Relaxed structures from a DFT study of Ru on Ir's site at the 1/2⟨110⟩ edge dislocation in Ir (Fm-3m)

They can include metastable forms and reference structures, such as a clean host or a free molecule. Learned potentials proposed many of the starting structures, and made any amorphous part.

The defect in the dipole's cell (Ir743Ru), relaxed in PBEsol with the first 504 atoms held:
744
Lattice="42.242 0 0 0.0701 26.5451 2.3458 0 0 9.383" pbc="T T T"
Ir 2.668 1.22 0.73
Ir 16.853 1.278 0.72
Ir 5.489 1.352 0.706
Ir 8.315 1.439 0.677
Ir 11.181 1.449 0.669
Ir 14.026 1.4 0.69
Ir 28.224 7.383 0.734
Ir 30.926 7.353 0.733
Ir 33.63 7.372 0.733
Ir 36.332 7.435 0.734
Ir 25.526 7.457 0.736
Ir 39.026 7.532 0.736
Ir 22.84 7.565 0.741
Ir 41.702 7.654 0.747
Ir 39.303 0.955 0.769
Ir 42.103 1.085 0.75
Ir 20.177 7.7 0.76
Ir 2.107 7.796 0.775
Ir 17.555 7.863 0.803
Ir 4.707 7.96 0.83
Ir 7.276 8.044 0.896
Ir 9.841 8.022 0.949
Ir 12.414 8.031 0.931
Ir 14.977 8.009 0.867
Ir 6.8 3.602 1.431
Ir 9.733 3.622 1.377
Ir 12.665 3.618 1.392
Ir 37.836 3.08 1.538
Ir 21.181 3.238 1.515
Ir 40.616 3.198 1.523
Ir 1.162 3.329 1.503
Ir 18.383 3.382 1.49
Ir 3.962 3.468 1.474
Ir 15.565 3.534 1.456
Ir 26.924 9.634 1.507
Ir 29.598 9.582 1.502
Ir 32.273 9.576 1.502
Ir 34.949 9.616 1.505
Ir 24.257 9.728 1.515
Ir 37.622 9.698 1.511
Ir 40.283 9.813 1.522
Ir 0.686 9.95 1.541
Ir 21.604 9.854 1.529
Ir 40.096 16.521 1.542
Ir 35.063 2.984 1.55
Ir 18.97 10.005 1.554
Ir 3.313 10.1 1.57
Ir 5.931 10.223 1.606
Ir 13.737 10.248 1.623
Ir 16.351 10.158 1.589
Ir 8.541 10.271 1.633
Ir 11.137 10.272 1.638
Ir 0.492 16.664 1.564
Ir 3.149 16.787 1.577
Ir 16.514 16.827 1.579
Ir 5.818 16.881 1.584
Ir 8.494 16.936 1.588
Ir 11.169 16.945 1.59
Ir 13.844 16.908 1.586
Ir 8.284 5.759 2.011
Ir 11.192 5.761 1.983
Ir 14.15 5.728 2.069
Ir 17.116 5.632 2.23
Ir 5.264 5.703 2.182
Ir 30.916 5.138 2.314
Ir 25.435 5.249 2.306
Ir 28.178 5.171 2.312
Ir 33.652 5.159 2.313
Ir 36.393 5.227 2.308
Ir 39.138 5.327 2.3
Ir 22.684 5.359 2.296
Ir 41.892 5.447 2.288
Ir 19.923 5.49 2.277
Ir 2.424 5.579 2.26
Ir 36.253 11.873 2.282
Ir 38.904 11.98 2.296
Ir 41.544 12.115 2.315
Ir 20.355 12.164 2.323
Ir 1.937 12.261 2.339
Ir 41.312 18.822 2.337
Ir 40.864 25.39 2.347
Ir 1.424 25.523 2.329
Ir 4.221 25.648 2.309
Ir 18.241 25.573 2.321
Ir 7.017 25.749 2.291
Ir 15.44 25.696 2.301
Ir 9.823 25.798 2.282
Ir 12.638 25.779 2.285
Ir 17.726 12.317 2.352
Ir 4.569 12.395 2.368
Ir 15.094 12.433 2.383
Ir 7.204 12.476 2.398
Ir 9.835 12.503 2.415
Ir 12.462 12.49 2.409
Ir 1.739 18.95 2.353
Ir 4.428 19.056 2.357
Ir 7.128 19.131 2.358
Ir 15.235 19.091 2.356
Ir 9.832 19.166 2.358
Ir 12.534 19.152 2.358
Ir 38.052 25.254 2.368
Ir 6.901 1.404 3.036
Ir 12.611 1.437 3.022
Ir 9.741 1.451 3.015
Ir 37.904 0.892 3.124
Ir 40.702 1.019 3.105
Ir 1.263 1.153 3.086
Ir 18.266 1.205 3.077
Ir 4.078 1.289 3.065
Ir 15.44 1.345 3.052
Ir 26.874 7.415 3.08
Ir 29.575 7.362 3.079
Ir 32.278 7.357 3.079
Ir 34.981 7.399 3.079
Ir 24.181 7.507 3.083
Ir 37.68 7.48 3.08
Ir 21.505 7.63 3.094
Ir 40.367 7.59 3.086
Ir 0.788 7.722 3.104
Ir 18.86 7.777 3.123
Ir 3.413 7.877 3.145
Ir 37.529 14.145 3.074
Ir 40.161 14.284 3.102
Ir 0.554 14.429 3.126
Ir 19.109 14.479 3.132
Ir 3.196 14.561 3.144
Ir 16.465 14.604 3.149
Ir 0.226 21.094 3.146
Ir 2.979 21.211 3.135
Ir 5.723 21.307 3.128
Ir 13.938 21.339 3.125
Ir 16.682 21.254 3.132
Ir 8.463 21.368 3.123
Ir 11.2 21.38 3.123
Ir 16.264 7.949 3.179
Ir 5.994 8.019 3.209
Ir 13.695 8.034 3.247
Ir 5.849 14.661 3.157
Ir 8.505 14.715 3.168
Ir 11.159 14.723 3.171
Ir 13.813 14.687 3.163
Ir 39.701 20.963 3.17
Ir 8.557 8.041 3.273
Ir 11.129 8.018 3.297
Ir 8.262 3.624 3.741
Ir 11.193 3.619 3.722
Ir 19.783 3.308 3.849
Ir 2.56 3.398 3.836
Ir 5.374 3.54 3.803
Ir 16.979 3.456 3.82
Ir 14.134 3.597 3.773
Ir 28.261 9.602 3.85
Ir 30.936 9.573 3.847
Ir 33.611 9.59 3.849
Ir 36.449 3.028 3.89
Ir 39.225 3.137 3.877
Ir 42.009 3.262 3.859
Ir 25.59 9.676 3.856
Ir 36.286 9.652 3.853
Ir 22.928 9.787 3.867
Ir 38.954 9.752 3.861
Ir 20.285 9.927 3.886
Ir 41.608 9.879 3.876
Ir 2.001 10.024 3.9
Ir 17.659 10.085 3.916
Ir 4.623 10.17 3.934
Ir 38.783 16.446 3.872
Ir 41.413 16.594 3.9
Ir 1.818 16.728 3.917
Ir 4.482 16.838 3.927
Ir 17.845 16.773 3.92
Ir 7.156 16.914 3.933
Ir 9.832 16.946 3.935
Ir 12.507 16.933 3.934
Ir 15.18 16.873 3.929
Ir 40.962 23.214 3.93
Ir 1.507 23.342 3.911
Ir 4.286 23.459 3.897
Ir 7.058 23.548 3.886
Ir 15.374 23.501 3.892
Ir 9.83 23.593 3.882
Ir 12.601 23.575 3.884
Ir 15.043 10.213 3.953
Ir 7.238 10.257 3.968
Ir 9.84 10.274 3.984
Ir 12.435 10.265 3.979
Ir 9.744 5.763 4.33
Ir 6.777 5.737 4.43
Ir 12.648 5.752 4.35
Ir 15.676 5.691 4.517
Ir 24.061 5.301 4.647
Ir 37.765 5.274 4.65
Ir 21.305 5.423 4.634
Ir 40.514 5.385 4.641
Ir 1.031 5.513 4.623
Ir 3.833 5.646 4.58
Ir 18.526 5.561 4.604
Ir 34.925 11.836 4.621
Ir 37.58 11.921 4.634
Ir 5.619 25.703 4.646
Ir 14.04 25.745 4.637
Ir 8.418 25.781 4.63
Ir 11.232 25.798 4.628
Ir 29.547 5.148 4.66
Ir 32.284 5.142 4.66
Ir 26.807 5.205 4.655
Ir 35.022 5.188 4.657
Ir 40.225 12.045 4.651
Ir 0.62 12.187 4.672
Ir 19.04 12.241 4.683
Ir 3.253 12.332 4.699
Ir 5.886 12.443 4.729
Ir 16.41 12.382 4.713
Ir 13.778 12.468 4.744
Ir 39.99 18.75 4.668
Ir 0.401 18.888 4.692
Ir 3.081 19.006 4.701
Ir 16.582 19.046 4.701
Ir 5.777 19.098 4.703
Ir 13.885 19.127 4.703
Ir 8.48 19.154 4.704
Ir 11.183 19.165 4.704
Ir 39.46 25.323 4.703
Ir 42.266 25.457 4.684
Ir 2.823 25.587 4.665
Ir 16.84 25.638 4.656
Ir 8.52 12.495 4.755
Ir 11.148 12.501 4.761
Ir 42.103 1.085 5.442
Ir 2.668 1.22 5.422
Ir 16.853 1.279 5.411
Ir 5.489 1.353 5.398
Ir 8.315 1.439 5.369
Ir 11.181 1.449 5.36
Ir 14.027 1.4 5.381
Ir 28.224 7.383 5.425
Ir 30.926 7.353 5.424
Ir 33.63 7.372 5.425
Ir 36.332 7.435 5.425
Ir 25.526 7.457 5.427
Ir 39.026 7.532 5.428
Ir 22.84 7.565 5.433
Ir 41.702 7.653 5.439
Ir 38.845 14.211 5.434
Ir 39.303 0.955 5.46
Ir 20.177 7.7 5.451
Ir 2.107 7.796 5.467
Ir 17.555 7.863 5.494
Ir 4.706 7.96 5.521
Ir 41.478 14.357 5.46
Ir 1.874 14.498 5.481
Ir 17.789 14.546 5.487
Ir 4.521 14.617 5.497
Ir 7.177 14.694 5.509
Ir 9.832 14.725 5.517
Ir 12.485 14.711 5.514
Ir 15.139 14.652 5.502
Ir 41.089 21.03 5.501
Ir 1.604 21.155 5.486
Ir 4.352 21.263 5.477
Ir 7.094 21.343 5.471
Ir 15.309 21.3 5.474
Ir 9.832 21.38 5.468
Ir 12.568 21.366 5.469
Ir 7.276 8.044 5.588
Ir 9.841 8.022 5.641
Ir 12.414 8.031 5.622
Ir 14.977 8.009 5.559
Ir 15.564 3.534 6.148
Ir 6.8 3.602 6.122
Ir 9.733 3.622 6.068
Ir 12.665 3.618 6.084
Ir 35.063 2.984 6.241
Ir 37.836 3.08 6.229
Ir 21.181 3.238 6.207
Ir 40.616 3.198 6.214
Ir 1.162 3.329 6.194
Ir 18.384 3.381 6.181
Ir 3.962 3.468 6.166
Ir 26.924 9.634 6.198
Ir 29.598 9.582 6.194
Ir 32.273 9.576 6.193
Ir 34.949 9.616 6.197
Ir 24.257 9.728 6.206
Ir 37.622 9.698 6.203
Ir 40.283 9.813 6.213
Ir 0.686 9.95 6.232
Ir 21.604 9.854 6.221
Ir 18.97 10.005 6.245
Ir 40.096 16.521 6.234
Ir 2.897 23.403 6.249
Ir 16.763 23.449 6.244
Ir 5.673 23.508 6.236
Ir 13.988 23.544 6.232
Ir 8.444 23.577 6.229
Ir 11.215 23.592 6.228
Ir 3.313 10.1 6.262
Ir 5.931 10.223 6.298
Ir 13.737 10.248 6.314
Ir 16.351 10.158 6.28
Ir 8.541 10.271 6.324
Ir 11.137 10.272 6.33
Ir 0.492 16.664 6.256
Ir 3.149 16.787 6.269
Ir 16.514 16.827 6.271
Ir 5.818 16.881 6.276
Ir 8.494 16.936 6.28
Ir 11.169 16.945 6.281
Ir 13.844 16.908 6.277
Ir 39.565 23.145 6.288
Ir 0.115 23.28 6.266
Ir 8.284 5.759 6.702
Ir 11.192 5.761 6.675
Ir 14.15 5.728 6.76
Ir 17.116 5.632 6.922
Ir 5.264 5.703 6.873
Ir 30.916 5.138 7.006
Ir 25.435 5.249 6.998
Ir 28.178 5.17 7.004
Ir 33.652 5.159 7.005
Ir 36.393 5.227 7
Ir 39.138 5.327 6.992
Ir 22.684 5.359 6.987
Ir 41.892 5.447 6.98
Ir 19.923 5.49 6.968
Ir 2.424 5.579 6.952
Ir 36.253 11.873 6.973
Ir 38.904 11.98 6.988
Ir 41.544 12.115 7.006
Ir 20.355 12.164 7.015
Ir 1.936 12.261 7.031
Ir 17.726 12.317 7.043
Ir 41.312 18.822 7.029
Ir 1.739 18.95 7.044
Ir 4.428 19.056 7.048
Ir 7.128 19.131 7.049
Ir 15.235 19.091 7.048
Ir 9.832 19.166 7.05
Ir 12.534 19.152 7.049
Ir 40.864 25.39 7.039
Ir 1.424 25.523 7.02
Ir 4.221 25.648 7.001
Ir 18.241 25.573 7.013
Ir 7.017 25.749 6.983
Ir 15.441 25.696 6.992
Ir 9.823 25.798 6.973
Ir 12.638 25.779 6.977
Ir 4.569 12.395 7.059
Ir 15.094 12.433 7.075
Ir 7.204 12.476 7.089
Ir 9.835 12.503 7.106
Ir 12.462 12.49 7.101
Ir 38.052 25.254 7.06
Ir 15.44 1.345 7.743
Ir 6.901 1.405 7.728
Ir 12.611 1.437 7.714
Ir 9.741 1.451 7.706
Ir 37.904 0.892 7.816
Ir 40.702 1.019 7.797
Ir 1.264 1.153 7.778
Ir 18.266 1.205 7.769
Ir 4.078 1.289 7.756
Ir 26.874 7.415 7.772
Ir 29.575 7.362 7.77
Ir 32.278 7.357 7.77
Ir 34.981 7.399 7.771
Ir 24.181 7.507 7.775
Ir 37.68 7.48 7.772
Ir 21.505 7.63 7.786
Ir 40.367 7.59 7.777
Ir 0.788 7.722 7.796
Ir 18.86 7.777 7.815
Ir 3.413 7.877 7.837
Ir 37.529 14.145 7.766
Ir 40.161 14.284 7.794
Ir 0.554 14.429 7.817
Ir 19.109 14.479 7.824
Ir 3.196 14.561 7.835
Ir 16.465 14.604 7.841
Ir 5.849 14.661 7.849
Ir 0.226 21.094 7.838
Ir 2.979 21.211 7.827
Ir 5.723 21.307 7.819
Ir 13.938 21.339 7.817
Ir 16.682 21.254 7.824
Ir 8.463 21.368 7.815
Ir 11.2 21.38 7.814
Ir 16.264 7.949 7.87
Ir 5.994 8.019 7.9
Ir 13.695 8.034 7.938
Ir 8.505 14.715 7.86
Ir 11.159 14.723 7.863
Ir 13.813 14.687 7.855
Ir 39.701 20.963 7.862
Ir 8.558 8.041 7.964
Ir 11.129 8.018 7.988
Ir 8.262 3.625 8.433
Ir 11.194 3.619 8.413
Ir 19.783 3.308 8.541
Ir 2.56 3.398 8.527
Ir 5.374 3.54 8.494
Ir 16.979 3.456 8.511
Ir 14.134 3.597 8.465
Ir 28.261 9.602 8.542
Ir 30.935 9.573 8.539
Ir 33.611 9.59 8.54
Ir 25.59 9.676 8.547
Ir 36.286 9.652 8.545
Ir 36.449 3.028 8.582
Ir 39.225 3.137 8.568
Ir 42.009 3.262 8.551
Ir 22.928 9.787 8.558
Ir 38.954 9.752 8.553
Ir 20.285 9.927 8.577
Ir 41.608 9.879 8.567
Ir 2.001 10.024 8.591
Ir 17.659 10.085 8.608
Ir 4.623 10.17 8.625
Ir 15.043 10.213 8.644
Ir 38.783 16.446 8.564
Ir 41.413 16.594 8.592
Ir 1.818 16.728 8.609
Ir 4.482 16.838 8.619
Ir 17.845 16.773 8.612
Ir 7.156 16.914 8.624
Ir 9.832 16.946 8.627
Ir 12.507 16.933 8.625
Ir 15.18 16.873 8.62
Ir 40.962 23.214 8.622
Ir 1.507 23.342 8.603
Ir 4.286 23.459 8.588
Ir 7.058 23.548 8.577
Ir 15.374 23.501 8.583
Ir 9.83 23.593 8.574
Ir 12.601 23.575 8.575
Ir 7.238 10.257 8.659
Ir 9.84 10.274 8.675
Ir 12.435 10.265 8.671
Ir 9.744 5.764 9.022
Ir 12.648 5.752 9.041
Ir 6.776 5.737 9.122
Ir 15.676 5.691 9.209
Ir 26.807 5.205 9.347
Ir 35.022 5.188 9.348
Ir 24.061 5.301 9.339
Ir 37.765 5.274 9.342
Ir 21.305 5.423 9.326
Ir 40.515 5.385 9.332
Ir 1.031 5.513 9.315
Ir 3.833 5.646 9.271
Ir 18.526 5.561 9.295
Ir 34.925 11.836 9.313
Ir 37.58 11.921 9.326
Ir 40.225 12.045 9.342
Ir 16.84 25.638 9.348
Ir 5.619 25.703 9.337
Ir 14.04 25.745 9.329
Ir 8.418 25.781 9.322
Ir 11.232 25.798 9.319
Ir 29.547 5.148 9.351
Ir 32.284 5.142 9.352
Ir 0.62 12.187 9.363
Ir 19.04 12.241 9.374
Ir 3.253 12.332 9.39
Ir 5.886 12.443 9.421
Ir 16.41 12.382 9.404
Ir 8.52 12.495 9.446
Ir 13.777 12.468 9.436
Ir 39.99 18.75 9.36
Ir 0.401 18.888 9.384
Ir 3.081 19.006 9.393
Ir 16.582 19.046 9.392
Ir 5.777 19.098 9.395
Ir 13.885 19.127 9.395
Ir 8.48 19.154 9.395
Ir 11.183 19.165 9.395
Ir 39.46 25.323 9.395
Ir 42.266 25.457 9.375
Ir 2.823 25.587 9.356
Ir 11.148 12.501 9.452
Ir 38.845 14.211 10.126
Ir 41.478 14.357 10.152
Ir 1.874 14.498 10.172
Ir 17.789 14.546 10.179
Ir 4.521 14.617 10.188
Ir 7.177 14.694 10.201
Ir 9.832 14.725 10.209
Ir 12.485 14.711 10.206
Ir 15.139 14.652 10.194
Ir 41.089 21.03 10.192
Ir 1.604 21.155 10.178
Ir 4.352 21.263 10.168
Ir 7.094 21.343 10.162
Ir 15.309 21.3 10.166
Ir 9.832 21.38 10.16
Ir 12.568 21.366 10.161
Ir 2.897 23.403 10.941
Ir 16.763 23.449 10.936
Ir 5.673 23.508 10.928
Ir 13.988 23.544 10.924
Ir 8.444 23.577 10.92
Ir 11.215 23.592 10.92
Ir 39.565 23.145 10.979
Ir 0.115 23.28 10.957
Ir 19.675 1.132 0.743
Ir 30.898 0.72 0.81
Ir 33.709 0.748 0.806
Ir 28.087 0.762 0.804
Ir 36.507 0.834 0.788
Ir 25.287 0.859 0.784
Ir 22.485 0.99 0.764
Ir 26.747 3.003 1.548
Ir 23.969 3.108 1.534
Ir 32.25 16.249 1.453
Ir 27.05 16.296 1.477
Ir 29.655 16.253 1.455
Ir 34.856 16.273 1.473
Ir 24.435 16.407 1.513
Ir 37.472 16.372 1.509
Ir 21.812 16.566 1.546
Ir 29.521 2.938 1.555
Ir 32.292 2.931 1.555
Ir 19.172 16.71 1.567
Ir 30.955 18.506 2.134
Ir 25.82 18.548 2.244
Ir 28.383 18.501 2.169
Ir 33.526 18.476 2.171
Ir 36.092 18.518 2.239
Ir 28.289 11.824 2.271
Ir 30.942 11.796 2.265
Ir 33.596 11.812 2.27
Ir 25.635 11.899 2.284
Ir 22.989 12.017 2.301
Ir 23.232 18.712 2.304
Ir 38.679 18.671 2.3
Ir 20.596 18.867 2.338
Ir 21.05 25.433 2.342
Ir 17.925 18.993 2.352
Ir 29.526 25.079 2.421
Ir 32.396 25.069 2.42
Ir 35.23 25.131 2.396
Ir 26.695 25.152 2.393
Ir 23.869 25.286 2.365
Ir 29.634 14.028 3.024
Ir 32.261 14.021 3.023
Ir 27.003 14.075 3.046
Ir 34.894 14.054 3.043
Ir 26.686 0.805 3.141
Ir 35.109 0.784 3.143
Ir 23.887 0.922 3.12
Ir 21.081 1.061 3.099
Ir 24.371 14.178 3.078
Ir 21.742 14.329 3.108
Ir 19.435 21.139 3.143
Ir 29.491 0.734 3.154
Ir 32.306 0.726 3.156
Ir 36.882 20.833 3.232
Ir 25.048 20.868 3.235
Ir 22.2 21.004 3.166
Ru 28.054 20.769 3.414
Ir 33.887 20.766 3.405
Ir 30.921 20.761 3.455
Ir 25.743 16.341 3.839
Ir 28.355 16.269 3.808
Ir 30.951 16.253 3.797
Ir 33.551 16.254 3.806
Ir 36.163 16.313 3.836
Ir 30.907 2.926 3.901
Ir 33.677 2.95 3.899
Ir 28.134 2.964 3.899
Ir 25.359 3.052 3.887
Ir 22.578 3.17 3.871
Ir 23.125 16.486 3.876
Ir 20.494 16.641 3.903
Ir 20.946 23.258 3.926
Ir 18.156 23.39 3.906
Ir 26.6 22.946 3.989
Ir 29.46 22.898 4.05
Ir 35.342 22.937 3.996
Ir 23.748 23.108 3.952
Ir 38.165 23.076 3.957
Ir 32.413 22.889 4.055
Ir 29.665 18.514 4.487
Ir 32.243 18.496 4.487
Ir 29.616 11.804 4.612
Ir 32.269 11.798 4.612
Ir 26.962 11.855 4.623
Ir 24.311 11.952 4.638
Ir 27.103 18.503 4.552
Ir 34.808 18.481 4.551
Ir 24.531 18.622 4.619
Ir 37.382 18.587 4.618
Ir 21.671 12.088 4.657
Ir 21.92 18.794 4.67
Ir 19.264 18.933 4.692
Ir 25.278 25.216 4.722
Ir 36.642 25.188 4.726
Ir 22.458 25.36 4.698
Ir 19.644 25.504 4.677
Ir 28.107 25.109 4.757
Ir 30.968 25.073 4.77
Ir 33.815 25.088 4.755
Ir 19.676 1.132 5.434
Ir 28.32 14.045 5.378
Ir 30.948 14.02 5.366
Ir 33.576 14.031 5.376
Ir 25.687 14.118 5.408
Ir 36.211 14.092 5.404
Ir 23.056 14.251 5.44
Ir 30.898 0.721 5.503
Ir 33.71 0.748 5.497
Ir 28.087 0.762 5.495
Ir 36.507 0.834 5.48
Ir 25.286 0.86 5.476
Ir 22.484 0.99 5.456
Ir 20.426 14.406 5.467
Ir 23.609 20.933 5.532
Ir 38.297 20.896 5.537
Ir 20.817 21.075 5.499
Ir 18.058 21.2 5.483
Ir 26.513 20.815 5.649
Ir 35.391 20.794 5.666
Ir 29.495 20.771 5.787
Ir 32.396 20.757 5.791
Ir 32.25 16.249 6.144
Ir 29.655 16.256 6.145
Ir 29.52 2.938 6.246
Ir 32.292 2.931 6.247
Ir 26.747 3.003 6.239
Ir 23.969 3.108 6.226
Ir 27.05 16.291 6.169
Ir 34.855 16.273 6.165
Ir 24.435 16.408 6.204
Ir 37.472 16.372 6.2
Ir 21.812 16.566 6.237
Ir 19.172 16.71 6.258
Ir 25.157 23.033 6.312
Ir 36.758 23.004 6.32
Ir 22.347 23.185 6.284
Ir 19.549 23.326 6.261
Ir 28.015 22.916 6.375
Ir 30.955 22.901 6.406
Ir 33.884 22.898 6.375
Ir 30.956 18.508 6.823
Ir 25.821 18.547 6.933
Ir 28.386 18.487 6.864
Ir 33.527 18.476 6.863
Ir 36.093 18.518 6.93
Ir 28.289 11.824 6.962
Ir 30.942 11.796 6.956
Ir 33.597 11.811 6.962
Ir 25.635 11.898 6.976
Ir 22.989 12.017 6.992
Ir 23.233 18.713 6.995
Ir 38.679 18.672 6.992
Ir 20.597 18.867 7.029
Ir 17.926 18.994 7.044
Ir 21.05 25.433 7.033
Ir 29.528 25.079 7.11
Ir 32.396 25.071 7.113
Ir 35.229 25.131 7.086
Ir 26.69 25.154 7.084
Ir 23.868 25.287 7.056
Ir 29.635 14.026 7.716
Ir 32.261 14.021 7.714
Ir 27.004 14.074 7.738
Ir 34.894 14.054 7.735
Ir 29.49 0.734 7.847
Ir 32.306 0.726 7.847
Ir 26.686 0.805 7.833
Ir 35.109 0.785 7.835
Ir 23.887 0.922 7.812
Ir 21.081 1.061 7.791
Ir 24.371 14.179 7.77
Ir 21.742 14.329 7.8
Ir 19.435 21.14 7.835
Ir 36.882 20.833 7.924
Ir 25.018 20.863 7.916
Ir 22.204 21.005 7.858
Ir 28.03 20.782 8.092
Ir 30.956 20.758 8.15
Ir 33.865 20.767 8.101
Ir 25.743 16.341 8.531
Ir 28.355 16.266 8.5
Ir 30.953 16.25 8.488
Ir 33.551 16.254 8.497
Ir 36.163 16.313 8.527
Ir 30.907 2.926 8.592
Ir 28.134 2.964 8.59
Ir 33.678 2.951 8.591
Ir 25.359 3.052 8.578
Ir 22.577 3.171 8.563
Ir 23.125 16.486 8.568
Ir 20.495 16.641 8.595
Ir 23.748 23.11 8.647
Ir 38.166 23.076 8.649
Ir 20.946 23.257 8.617
Ir 18.155 23.39 8.598
Ir 29.491 22.903 8.747
Ir 35.338 22.935 8.686
Ir 26.576 22.958 8.685
Ir 32.41 22.898 8.752
Ir 27.104 18.5 9.243
Ir 29.669 18.497 9.183
Ir 32.244 18.496 9.182
Ir 34.809 18.48 9.241
Ir 29.615 11.805 9.304
Ir 32.269 11.799 9.303
Ir 26.962 11.855 9.314
Ir 24.311 11.952 9.329
Ir 21.671 12.088 9.348
Ir 24.532 18.622 9.313
Ir 37.381 18.587 9.309
Ir 21.921 18.794 9.362
Ir 19.264 18.934 9.384
Ir 28.107 25.108 9.443
Ir 33.818 25.09 9.448
Ir 25.281 25.214 9.415
Ir 36.64 25.187 9.417
Ir 22.456 25.361 9.39
Ir 19.645 25.504 9.369
Ir 30.959 25.071 9.463
Ir 28.319 14.044 10.07
Ir 30.948 14.02 10.058
Ir 33.577 14.031 10.068
Ir 25.687 14.119 10.1
Ir 36.211 14.092 10.096
Ir 23.056 14.251 10.131
Ir 20.426 14.406 10.158
Ir 23.613 20.933 10.23
Ir 38.297 20.897 10.23
Ir 20.817 21.074 10.189
Ir 18.057 21.2 10.174
Ir 26.514 20.814 10.349
Ir 35.395 20.793 10.353
Ir 29.493 20.764 10.481
Ir 32.398 20.757 10.494
Ir 25.16 23.031 11.01
Ir 36.757 23.004 11.01
Ir 22.347 23.184 10.976
Ir 19.549 23.326 10.953
Ir 28.018 22.903 11.071
Ir 30.949 22.9 11.103
Ir 33.889 22.898 11.067
